Relaxed crystal structures

CaV2O4 (P21/c), relaxed in r2SCAN+U:
{"group": "P2_1/c", "cell": {"a": 3.022, "b": 10.664, "c": 9.205, "beta": 90.95}, "sites": [["Ca", "4e", 0.2388, 0.154, 0.2455], ["V", "4e", 0.2511, 0.1124, 0.5673], ["V", "4e", 0.2542, 0.6041, 0.5803], ["O", "4e", 0.223, 0.2185, 0.9788], ["O", "4e", 0.2495, 0.5722, 0.0808], ["O", "4e", 0.2604, 0.5254, 0.3821], ["O", "4e", 0.27, 0.6632, 0.7897]]}

Ca3V2O8 (C2/m), relaxed in r2SCAN+U:
{"group": "C2/m", "cell": {"a": 9.834, "b": 5.501, "c": 6.833, "beta": 114.35}, "sites": [["Ca", "2a", 0, 0, 0], ["Ca", "4i", 0.1758, 0, 0.5845], ["V", "4i", 0.3941, 0, 0.2076], ["O", "4i", 0.3177, 0, 0.9381], ["O", "4i", 0.2576, 0, 0.3054], ["O", "8j", 0.4982, 0.2594, 0.2944]]}

Ca10V6O25 (P-6), relaxed in r2SCAN+U:
{"group": "P-6", "cell": {"a": 9.953, "c": 6.855}, "sites": [["Ca", "2h", "1/3", "2/3", 0.2447], ["Ca", "2i", "2/3", "1/3", 0.2515], ["Ca", "3j", 0.2322, 1.0249, 0], ["Ca", "3k", 0.7164, -0.0107, 0.5], ["V", "3j", 0.4197, 0.387, 0], ["V", "3k", 0.6113, 0.64, 0.5], ["O", "3j", 0.3581, 0.5177, 0], ["O", "3k", 0.6728, 0.5081, 0.5], ["O", "3j", 0.6183, 0.4765, 0], ["O", "3k", 0.4092, 0.5469, 0.5], ["O", "6l", 0.3549, 0.2671, 0.1981], ["O", "6l", 0.6768, 0.7635, 0.3067], ["O", "1a", 0, 0, 0]]}

Ca4V2O9 (P-1), relaxed in r2SCAN+U:
{"group": "P-1", "cell": {"a": 7.234, "b": 9.886, "c": 6.372, "alpha": 99.22, "beta": 85.7, "gamma": 90.81}, "sites": [["Ca", "2i", 0.0127, 0.2449, 0.3275], ["Ca", "2i", 0.4709, 0.2168, 0.2064], ["Ca", "2i", 0.245, 0.5074, 0.1189], ["Ca", "2i", 0.7455, 0.8382, 0.2614], ["V", "2i", 0.2588, 0.9031, 0.3632], ["V", "2i", 0.7316, 0.4949, 0.3579], ["O", "2i", 0.2398, 0.073, 0.3458], ["O", "2i", 0.287, 0.9044, 0.6348], ["O", "2i", 0.434, 0.8372, 0.1797], ["O", "2i", 0.0556, 0.8227, 0.3139], ["O", "2i", 0.9287, 0.4649, 0.197], ["O", "2i", 0.5594, 0.448, 0.1874], ["O", "2i", 0.7225, 0.6626, 0.4816], ["O", "2i", 0.7429, 0.383, 0.5301], ["O", "2i", 0.2225, 0.2769, 0.0626]]}

Ca5V2O10 (P21/c), relaxed in r2SCAN+U:
{"group": "P2_1/a", "cell": {"a": 11.915, "b": 5.207, "c": 8.774, "beta": 109.43}, "sites": [["Ca", "2d", 0, 0.5, 0.5], ["Ca", "4e", 0.1594, 0.0174, 0.2834], ["Ca", "4e", 0.8947, 0.5059, 0.0679], ["V", "4e", 0.15, 0.0666, 0.7018], ["O", "4e", 0.0144, 0.189, 0.695], ["O", "4e", 0.2477, 0.2172, 0.8659], ["O", "4e", 0.1717, 0.2099, 0.5383], ["O", "4e", 0.1498, 0.7354, 0.6975], ["O", "4e", 0.0651, 0.312, 0.1324]]}

Ca4V2O9 (P21/c), relaxed in r2SCAN+U:
{"group": "P2_1/c", "cell": {"a": 9.866, "b": 12.884, "c": 6.71, "beta": 88.42}, "sites": [["Ca", "4e", 0.7444, 0.0855, -0.0107], ["Ca", "4e", 0.7788, 0.1476, 0.4775], ["Ca", "4e", 0.0469, 0.1605, 0.1273], ["Ca", "4e", 0.385, 0.1513, 0.7969], ["V", "4e", 0.4011, 0.0819, 0.2587], ["V", "4e", 0.0829, 0.0883, 0.6839], ["O", "4e", 0.5312, 0.1138, 0.1004], ["O", "4e", 0.3981, 0.9496, 0.3133], ["O", "4e", 0.3935, 0.1734, 0.4445], ["O", "4e", 0.2688, 0.0952, 0.1006], ["O", "4e", 1.1461, 0.2002, 0.7794], ["O", "4e", 1.0162, 0.1126, 0.4572], ["O", "4e", 0.2229, 0.0076, 0.7023], ["O", "4e", 0.9551, 1.0557, 0.8474], ["O", "4e", 0.8211, 0.2164, 0.1733]]}

Ca4V2O9 (P-1), relaxed in r2SCAN+U:
{"group": "P-1", "cell": {"a": 9.187, "b": 7.957, "c": 6.639, "alpha": 89.98, "beta": 109.57, "gamma": 91.37}, "sites": [["Ca", "2i", 0.0797, 0.1751, 0.379], ["Ca", "2i", 0.1295, 0.3431, 0.8969], ["Ca", "2i", 0.4956, 0.6106, 0.2073], ["Ca", "2i", 0.5009, 0.8314, 0.7706], ["V", "2i", 0.2074, 0.5576, 0.4453], ["V", "2i", 0.2092, 0.9483, 0.9948], ["O", "2i", 0.2383, 0.3827, 0.6076], ["O", "2i", 0.2439, 0.0941, 0.2], ["O", "2i", 0.109, 0.475, 0.2023], ["O", "2i", 0.1383, 0.0455, 0.7496], ["O", "2i", 0.3867, 0.653, 0.4804], ["O", "2i", 0.3905, 0.868, 0.0351], ["O", "2i", 0.0919, 0.6958, 0.504], ["O", "2i", 0.0752, 0.8034, 0.9958], ["O", "2i", 0.3901, 0.3763, 0.048]]}

Ca4V2O9 (P21/m), relaxed in r2SCAN+U:
{"group": "P2_1/m", "cell": {"a": 7.284, "b": 10.943, "c": 6.329, "beta": 78.91}, "sites": [["Ca", "4f", 0.3112, 0.0691, 0.6721], ["Ca", "2e", 0.4371, 0.25, 0.1976], ["Ca", "2e", 0.977, 0.25, 0.9828], ["V", "4f", 0.227, -0.0253, 0.1563], ["O", "4f", 0.2188, 0.1218, 1.0569], ["O", "4f", 0.2992, 0.8832, 0.9339], ["O", "4f", 0.3739, -0.0237, 0.3351], ["O", "4f", 0.0149, 0.9164, 0.2631], ["O", "2e", 0.3489, 0.25, 0.541]]}
